Relaxed crystal structures

MgAl2B28 (P1), relaxed in r2SCAN:
{"group": "P1", "cell": {"a": 7.159, "b": 7.16, "c": 10.931, "alpha": 101.39, "beta": 102.52, "gamma": 111.38}, "sites": [["Mg", "1a", -0.0048, -0.0004, -0.0035], ["Mg", "1a", 0.4899, 0.2032, 0.2805], ["Al", "1a", 0.0111, 0.6215, 0.3887], ["Al", "1a", 0.2978, 0.6463, 0.6563], ["Al", "1a", 0.7198, 0.5914, 0.125], ["Al", "1a", 0.9558, 0.2638, 0.6966], ["B", "1a", 0.0377, 0.5257, 0.1832], ["B", "1a", 0.0406, 0.3854, 0.0303], ["B", "1a", 0.041, 0.6471, 0.0556], ["B", "1a", 0.115, 0.9751, 0.3083], ["B", "1a", 0.1177, 0.2132, 0.2801], ["B", "1a", 0.123, 0.9885, 0.4757], ["B", "1a", 0.1291, 0.3705, 0.4334], ["B", "1a", 0.1327, 0.2359, 0.5525], ["B", "1a", 0.1949, 0.575, 0.8151], ["B", "1a", 0.1987, 0.807, 0.2247], ["B", "1a", 0.2, 0.3859, 0.1881], ["B", "1a", 0.207, 0.8427, 0.5659], ["B", "1a", 0.2108, 0.5757, 0.9749], ["B", "1a", 0.2277, 0.011, 0.8429], ["B", "1a", 0.2755, 0.214, 0.437], ["B", "1a", 0.2922, 0.382, 0.7179], ["B", "1a", 0.2938, 0.6489, 0.3065], ["B", "1a", 0.3032, 0.8366, 0.0924], ["B", "1a", 0.3069, 0.4189, 0.0554], ["B", "1a", 0.3073, 0.6424, 0.4668], ["B", "1a", 0.3692, 0.851, 0.8514], ["B", "1a", 0.3713, 0.9903, 0.727], ["B", "1a", 0.3823, 0.2391, 0.8052], ["B", "1a", 0.3845, 0.0118, 0.0018], ["B", "1a", 0.3902, 0.2514, 0.9717], ["B", "1a", 0.4594, 0.5778, 0.2244], ["B", "1a", 0.4628, 0.8367, 0.25], ["B", "1a", 0.4661, 0.7002, 0.094], ["B", "1a", 0.5331, 0.5186, 0.6842], ["B", "1a", 0.5377, 0.3847, 0.5287], ["B", "1a", 0.5432, 0.646, 0.5548], ["B", "1a", 0.6092, 0.9683, 0.8084], ["B", "1a", 0.6191, 0.9813, 0.9754], ["B", "1a", 0.6215, 0.2082, 0.7807], ["B", "1a", 0.6293, 0.2329, 0.0526], ["B", "1a", 0.632, 0.3712, 0.9298], ["B", "1a", 0.6926, 0.8011, 0.7245], ["B", "1a", 0.695, 0.3836, 0.6862], ["B", "1a", 0.6978, 0.5815, 0.3142], ["B", "1a", 0.7044, 0.8361, 0.0621], ["B", "1a", 0.7116, 0.579, 0.4753], ["B", "1a", 0.7253, 0.0088, 0.3413], ["B", "1a", 0.7751, 0.2102, 0.9387], ["B", "1a", 0.7873, 0.643, 0.8057], ["B", "1a", 0.7961, 0.3825, 0.2155], ["B", "1a", 0.8018, 0.4165, 0.5556], ["B", "1a", 0.802, 0.6417, 0.9642], ["B", "1a", 0.806, 0.8415, 0.5966], ["B", "1a", 0.8716, 0.8542, 0.3462], ["B", "1a", 0.8725, 0.9852, 0.2238], ["B", "1a", 0.881, 0.2345, 0.3044], ["B", "1a", 0.8837, 0.0099, 0.4992], ["B", "1a", 0.8867, 0.2468, 0.4712], ["B", "1a", 0.958, 0.5808, 0.7249], ["B", "1a", 0.9616, 0.8387, 0.751], ["B", "1a", 0.9668, 0.6983, 0.5973]]}

MgB12H10 (Imma), relaxed in r2SCAN:
{"group": "Imma", "cell": {"a": 8.826, "b": 12.888, "c": 10.163}, "sites": [["Mg", "4a", 0, 0, 0], ["B", "8i", 0.1677, 0.25, 0.2071], ["B", "8i", 0.1661, 0.25, 0.0283], ["B", "8h", 0, 0.1818, 0.2598], ["B", "8h", 0, 0.1828, -0.0248], ["B", "16j", 0.1013, 0.1417, 0.1179], ["H", "8i", 0.2791, 0.25, -0.0349], ["H", "8h", 0, 0.1307, 0.3572], ["H", "8h", 0, 0.1309, -0.1244], ["H", "16j", 0.1707, 0.06, 0.1155]]}

MgB12H12 (R-3), relaxed in r2SCAN:
{"group": "R-3", "cell": {"a": 10.946, "c": 6.881}, "sites": [["Mg", "3a", 0, 0, 0], ["B", "18f", 0.101, 0.0153, 0.6897], ["B", "18f", -0.1651, -0.0251, 0.5462], ["H", "18f", 0.1699, 0.0257, 0.8336], ["H", "18f", -0.2787, -0.0422, 0.5808]]}

MgB6H5 (Imma), relaxed in r2SCAN:
{"group": "Imma", "cell": {"a": 8.83, "b": 18.333, "c": 12.287}, "sites": [["Mg", "8h", 0, 0.0716, 0.0413], ["B", "8i", 0.1677, 0.25, 0.2145], ["B", "8i", 0.1659, 0.25, 0.0667], ["B", "8h", 0, 0.2021, 0.258], ["B", "8h", 0, 0.2027, 0.0229], ["B", "16j", 0.101, 0.1738, 0.1405], ["H", "8i", 0.2789, 0.25, 0.0144], ["H", "8h", 0, 0.1662, 0.3387], ["H", "8h", 0, 0.1663, -0.0596], ["H", "16j", 0.1703, 0.1163, 0.1384]]}

MgB10H8 (C2/c), relaxed in r2SCAN:
{"group": "C2/c", "cell": {"a": 12.701, "b": 10.946, "c": 10.761, "beta": 135.75}, "sites": [["Mg", "4a", 0, 0, 0], ["B", "8f", 0.0643, 0.1806, 0.4661], ["B", "8f", 0.0804, 0.0692, 0.3695], ["B", "8f", -0.1041, 0.1338, 0.2609], ["B", "8f", -0.0291, 0.2872, 0.3052], ["B", "8f", 0.1601, 0.2236, 0.419], ["H", "8f", 0.1024, 0.1747, 0.606], ["H", "8f", 0.1338, -0.0294, 0.4406], ["H", "8f", -0.1994, 0.0869, 0.2456], ["H", "8f", -0.0624, 0.3812, 0.3253]]}

MgB8H6 (C2/m), relaxed in r2SCAN:
{"group": "C2/m", "cell": {"a": 20.947, "b": 8.841, "c": 6.861, "beta": 92.45}, "sites": [["Mg", "2a", 0, 0, 0], ["Mg", "4i", 0.1891, 0, 0.4225], ["B", "4i", 0.1063, 0, -0.0381], ["B", "8j", 0.2301, 0.1682, -0.0254], ["B", "4i", 0.2694, 0, -0.1138], ["B", "8j", 0.1482, 0.1649, -0.1271], ["B", "4i", 0.2386, 0, 0.1178], ["B", "8j", 0.1645, 0.1007, 0.1094], ["B", "4i", 0.1388, 0, -0.2709], ["B", "8j", 0.213, 0.1007, -0.2625], ["H", "4i", 0.3249, 0, -0.1436], ["H", "8j", 0.1216, 0.2805, -0.1664], ["H", "4i", 0.2721, 0, 0.2677], ["H", "8j", 0.1495, 0.1707, 0.2542], ["H", "4i", 0.1062, 0, -0.4232], ["H", "8j", 0.2292, 0.169, -0.4061]]}

MgB13H11 (C2/m), relaxed in r2SCAN:
{"group": "C2/m", "cell": {"a": 20.512, "b": 8.845, "c": 6.884, "beta": 99.81}, "sites": [["Mg", "4i", 0.1853, 0, 0.3966], ["B", "4i", 0.1025, 0, -0.0989], ["B", "8j", 0.2295, 0.1682, -0.0336], ["B", "4i", 0.2705, 0, -0.105], ["B", "8j", 0.1453, 0.165, -0.1695], ["B", "4i", 0.238, 0, 0.1132], ["B", "8j", 0.1616, 0.1008, 0.0737], ["B", "4i", 0.1363, 0, -0.3167], ["B", "8j", 0.2126, 0.1005, -0.2772], ["B", "4i", 0.0197, 0, -0.1048], ["H", "4i", 0.328, 0, -0.1106], ["H", "8j", 0.1167, 0.279, -0.2192], ["H", "4i", 0.2724, 0, 0.2762], ["H", "8j", 0.144, 0.1699, 0.2093], ["H", "4i", 0.1014, 0, -0.4781], ["H", "8j", 0.2298, 0.1681, -0.4137], ["H", "4i", -0.0174, 0, -0.2596], ["H", "4g", 0, 0.1102, 0]]}

MgB12H9 (P-3m1), relaxed in r2SCAN:
{"group": "P-3m1", "cell": {"a": 8.842, "c": 6.872}, "sites": [["Mg", "2d", "1/3", "2/3", 0.5709], ["B", "6i", 0.4455, 0.5545, 0.0231], ["B", "6i", 0.2232, 0.7768, 0.1158], ["B", "6i", 0.4005, 0.5995, 0.2581], ["B", "6i", 0.266, 0.734, -0.119], ["H", "6i", 0.1473, 0.8527, 0.151], ["H", "6i", 0.4457, 0.5543, 0.4036], ["H", "6i", 0.2202, 0.7798, -0.2643]]}

MgB12H9 (Cm), relaxed in r2SCAN:
{"group": "Cm", "cell": {"a": 15.39, "b": 8.514, "c": 9.298, "beta": 122.48}, "sites": [["Mg", "2a", 0.5067, 0, 0.4988], ["Mg", "2a", 0.0926, 0, -0.0797], ["B", "2a", 0.4494, 0, 0.0139], ["B", "4b", 0.2881, 0.172, 0.0236], ["B", "2a", 0.2677, 0, 0.1114], ["B", "4b", 0.4226, 0.1711, 0.0981], ["B", "2a", 0.4777, 0, 0.2244], ["B", "4b", 0.3808, 0.1068, 0.2317], ["B", "2a", 0.2372, 0, -0.1008], ["B", "4b", 0.3318, 0.1057, -0.1102], ["B", "2a", -0.4542, 0, -0.0226], ["B", "4b", -0.2859, 0.1689, -0.0178], ["B", "2a", -0.259, 0, -0.0994], ["B", "4b", -0.421, 0.168, -0.1012], ["B", "2a", -0.4774, 0, -0.2321], ["B", "4b", -0.3748, 0.1046, -0.2286], ["B", "2a", -0.2345, 0, 0.1109], ["B", "4b", -0.3352, 0.1044, 0.1085], ["H", "2a", 0.205, 0, 0.1549], ["H", "4b", 0.4707, 0.2897, 0.1289], ["H", "2a", 0.566, 0, 0.3478], ["H", "4b", 0.3994, 0.1774, 0.359], ["H", "2a", 0.1475, 0, -0.2249], ["H", "4b", 0.3114, 0.1787, -0.2338], ["H", "2a", -0.1931, 0, -0.1296], ["H", "4b", -0.4749, 0.2896, -0.1382], ["H", "2a", -0.5638, 0, -0.3587], ["H", "4b", -0.3917, 0.1776, -0.3539], ["H", "2a", -0.1485, 0, 0.2319], ["H", "4b", -0.3213, 0.1796, 0.2273]]}

MgB12H9 (P1), relaxed in r2SCAN:
{"group": "P1", "cell": {"a": 8.816, "b": 8.796, "c": 9.291, "alpha": 118.24, "beta": 117.19, "gamma": 58.85}, "sites": [["Mg", "1a", 0.4936, 0.5299, 0.4976], ["Mg", "1a", 0.0208, 0.2018, -0.0502], ["B", "1a", 0.4412, 0.4521, 0.0072], ["B", "1a", 0.1185, 0.4468, 0.0191], ["B", "1a", 0.4705, 0.116, 0.0309], ["B", "1a", 0.2777, 0.2611, 0.1163], ["B", "1a", 0.2437, 0.5895, 0.0893], ["B", "1a", 0.5897, 0.263, 0.0987], ["B", "1a", 0.4664, 0.4891, 0.2195], ["B", "1a", 0.2701, 0.4885, 0.2292], ["B", "1a", 0.4866, 0.2854, 0.2355], ["B", "1a", 0.2484, 0.2212, -0.0981], ["B", "1a", 0.228, 0.4224, -0.1162], ["B", "1a", 0.4414, 0.2222, -0.1096], ["B", "1a", -0.4658, -0.4474, -0.0296], ["B", "1a", -0.4407, -0.1169, -0.0085], ["B", "1a", -0.1194, -0.4651, -0.028], ["B", "1a", -0.2501, -0.2632, -0.0975], ["B", "1a", -0.5881, -0.2423, -0.0957], ["B", "1a", -0.2763, -0.5852, -0.1191], ["B", "1a", -0.4893, -0.4626, -0.2367], ["B", "1a", -0.4736, -0.262, -0.2224], ["B", "1a", -0.2771, -0.4758, -0.2365], ["B", "1a", -0.226, -0.2455, 0.1104], ["B", "1a", -0.4345, -0.2326, 0.11], ["B", "1a", -0.2387, -0.4477, 0.0964], ["H", "1a", 0.2214, 0.1913, 0.1591], ["H", "1a", 0.1675, 0.7537, 0.1149], ["H", "1a", 0.7539, 0.2023, 0.1308], ["H", "1a", 0.5464, 0.5873, 0.34], ["H", "1a", 0.2156, 0.5804, 0.3555], ["H", "1a", 0.574, 0.2429, 0.3655], ["H", "1a", 0.1637, 0.123, -0.2126], ["H", "1a", 0.1356, 0.4662, -0.2423], ["H", "1a", 0.4976, 0.1271, -0.2317], ["H", "1a", -0.1775, -0.2014, -0.1251], ["H", "1a", -0.7547, -0.1622, -0.123], ["H", "1a", -0.2309, -0.7568, -0.1694], ["H", "1a", -0.5791, -0.5437, -0.3649], ["H", "1a", -0.5584, -0.1996, -0.3421], ["H", "1a", -0.2267, -0.5642, -0.3651], ["H", "1a", -0.1324, -0.1699, 0.2334], ["H", "1a", -0.4884, -0.1469, 0.2335], ["H", "1a", -0.1515, -0.5189, 0.2075]]}

MgB12H9 (C2), relaxed in r2SCAN:
{"group": "C2", "cell": {"a": 15.106, "b": 8.796, "c": 9.476, "beta": 123.97}, "sites": [["Mg", "2b", 0, 0.5363, 0.5], ["Mg", "2a", 0, 0.2379, 0], ["B", "4c", -0.2196, 0.6633, 0.0027], ["B", "4c", -0.0469, 0.4933, 0.0254], ["B", "4c", -0.2155, 0.3307, 0.0359], ["B", "4c", -0.0759, 0.3397, 0.1256], ["B", "4c", -0.0792, 0.6636, 0.0897], ["B", "4c", -0.2461, 0.5061, 0.096], ["B", "4c", -0.1263, 0.6132, 0.2178], ["B", "4c", -0.0198, 0.5104, 0.2343], ["B", "4c", -0.1242, 0.4126, 0.2393], ["B", "4c", -0.1667, 0.3836, -0.0911], ["B", "4c", -0.1713, 0.5845, -0.1148], ["B", "4c", -0.2733, 0.4881, -0.1097], ["H", "4c", -0.024, 0.2208, 0.1773], ["H", "4c", -0.0308, 0.7779, 0.1133], ["H", "4c", -0.3141, 0.5124, 0.1244], ["H", "4c", -0.1091, 0.6946, 0.335], ["H", "4c", 0.0701, 0.5159, 0.3623], ["H", "4c", -0.103, 0.3527, 0.3699], ["H", "4c", -0.1756, 0.2966, -0.1981], ["H", "4c", -0.1878, 0.6424, -0.2409], ["H", "4c", -0.3621, 0.4794, -0.2327]]}

MgB12H9 (P-3m1), relaxed in r2SCANh:
{"group": "P-3m1", "cell": {"a": 8.833, "c": 6.865}, "sites": [["Mg", "2d", "1/3", "2/3", 0.5709], ["B", "6i", 0.4455, 0.5545, 0.0231], ["B", "6i", 0.2232, 0.7768, 0.1157], ["B", "6i", 0.4004, 0.5996, 0.2581], ["B", "6i", 0.2661, 0.7339, -0.119], ["H", "6i", 0.1473, 0.8527, 0.151], ["H", "6i", 0.4455, 0.5545, 0.4037], ["H", "6i", 0.2204, 0.7796, -0.2645]]}

MgB12H9 (C2), relaxed in r2SCANh:
{"group": "C2", "cell": {"a": 15.087, "b": 8.785, "c": 9.466, "beta": 123.98}, "sites": [["Mg", "2b", 0, 0.5368, 0.5], ["Mg", "2a", 0, 0.238, 0], ["B", "4c", -0.2196, 0.6633, 0.0026], ["B", "4c", -0.0469, 0.4932, 0.0255], ["B", "4c", -0.2154, 0.3307, 0.0361], ["B", "4c", -0.0758, 0.3397, 0.1257], ["B", "4c", -0.0792, 0.6637, 0.0896], ["B", "4c", -0.246, 0.5061, 0.0962], ["B", "4c", -0.1262, 0.6133, 0.2177], ["B", "4c", -0.0197, 0.5105, 0.2344], ["B", "4c", -0.124, 0.4127, 0.2394], ["B", "4c", -0.1667, 0.3835, -0.091], ["B", "4c", -0.1713, 0.5845, -0.1149], ["B", "4c", -0.2733, 0.4881, -0.1096], ["H", "4c", -0.0239, 0.2209, 0.1774], ["H", "4c", -0.0308, 0.7779, 0.1132], ["H", "4c", -0.314, 0.5124, 0.1246], ["H", "4c", -0.1091, 0.6947, 0.3349], ["H", "4c", 0.0702, 0.5161, 0.3623], ["H", "4c", -0.1027, 0.3529, 0.3701], ["H", "4c", -0.1756, 0.2965, -0.1979], ["H", "4c", -0.1879, 0.6422, -0.241], ["H", "4c", -0.3622, 0.4792, -0.2325]]}

MgB12H9 (C2/m), relaxed in r2SCAN:
{"group": "C2/m", "cell": {"a": 15.063, "b": 8.924, "c": 7.956, "beta": 131.1}, "sites": [["Mg", "2c", 0, 0, 0.5], ["Mg", "2d", 0, 0.5, 0.5], ["B", "4i", -0.4349, 0, 0.0292], ["B", "8j", -0.2674, 0.1678, 0.0259], ["B", "4i", -0.1783, 0, 0.1271], ["B", "8j", -0.3416, 0.1626, 0.1344], ["B", "4i", -0.2955, 0, 0.3037], ["B", "8j", -0.1953, 0.0996, 0.2977], ["B", "4i", -0.3122, 0, -0.1396], ["B", "8j", -0.4134, 0.0993, -0.137], ["H", "4i", -0.0852, 0, 0.1667], ["H", "8j", -0.3664, 0.2768, 0.1718], ["H", "4i", -0.2845, 0, 0.4659], ["H", "8j", -0.1114, 0.1659, 0.4616], ["H", "4i", -0.3208, 0, -0.3026], ["H", "8j", -0.4951, 0.1654, -0.3046]]}

MgB12H9 (C2/m), relaxed in r2SCAN:
{"group": "C2/m", "cell": {"a": 15.213, "b": 8.741, "c": 7.649, "beta": 127.99}, "sites": [["Mg", "4f", 0.25, 0.25, 0.5], ["B", "4i", -0.438, 0, 0.0237], ["B", "8j", -0.2689, 0.1676, 0.0265], ["B", "4i", -0.1815, 0, 0.1339], ["B", "8j", -0.3476, 0.1631, 0.1284], ["B", "4i", -0.3087, 0, 0.2975], ["B", "8j", -0.2058, 0.1012, 0.3005], ["B", "4i", -0.309, 0, -0.1377], ["B", "8j", -0.4115, 0.1012, -0.1429], ["H", "4i", -0.0921, 0, 0.1757], ["H", "8j", -0.3743, 0.2811, 0.1708], ["H", "4i", -0.3066, 0, 0.4591], ["H", "8j", -0.1333, 0.1731, 0.4642], ["H", "4i", -0.3101, 0, -0.295], ["H", "8j", -0.4834, 0.1738, -0.2989]]}
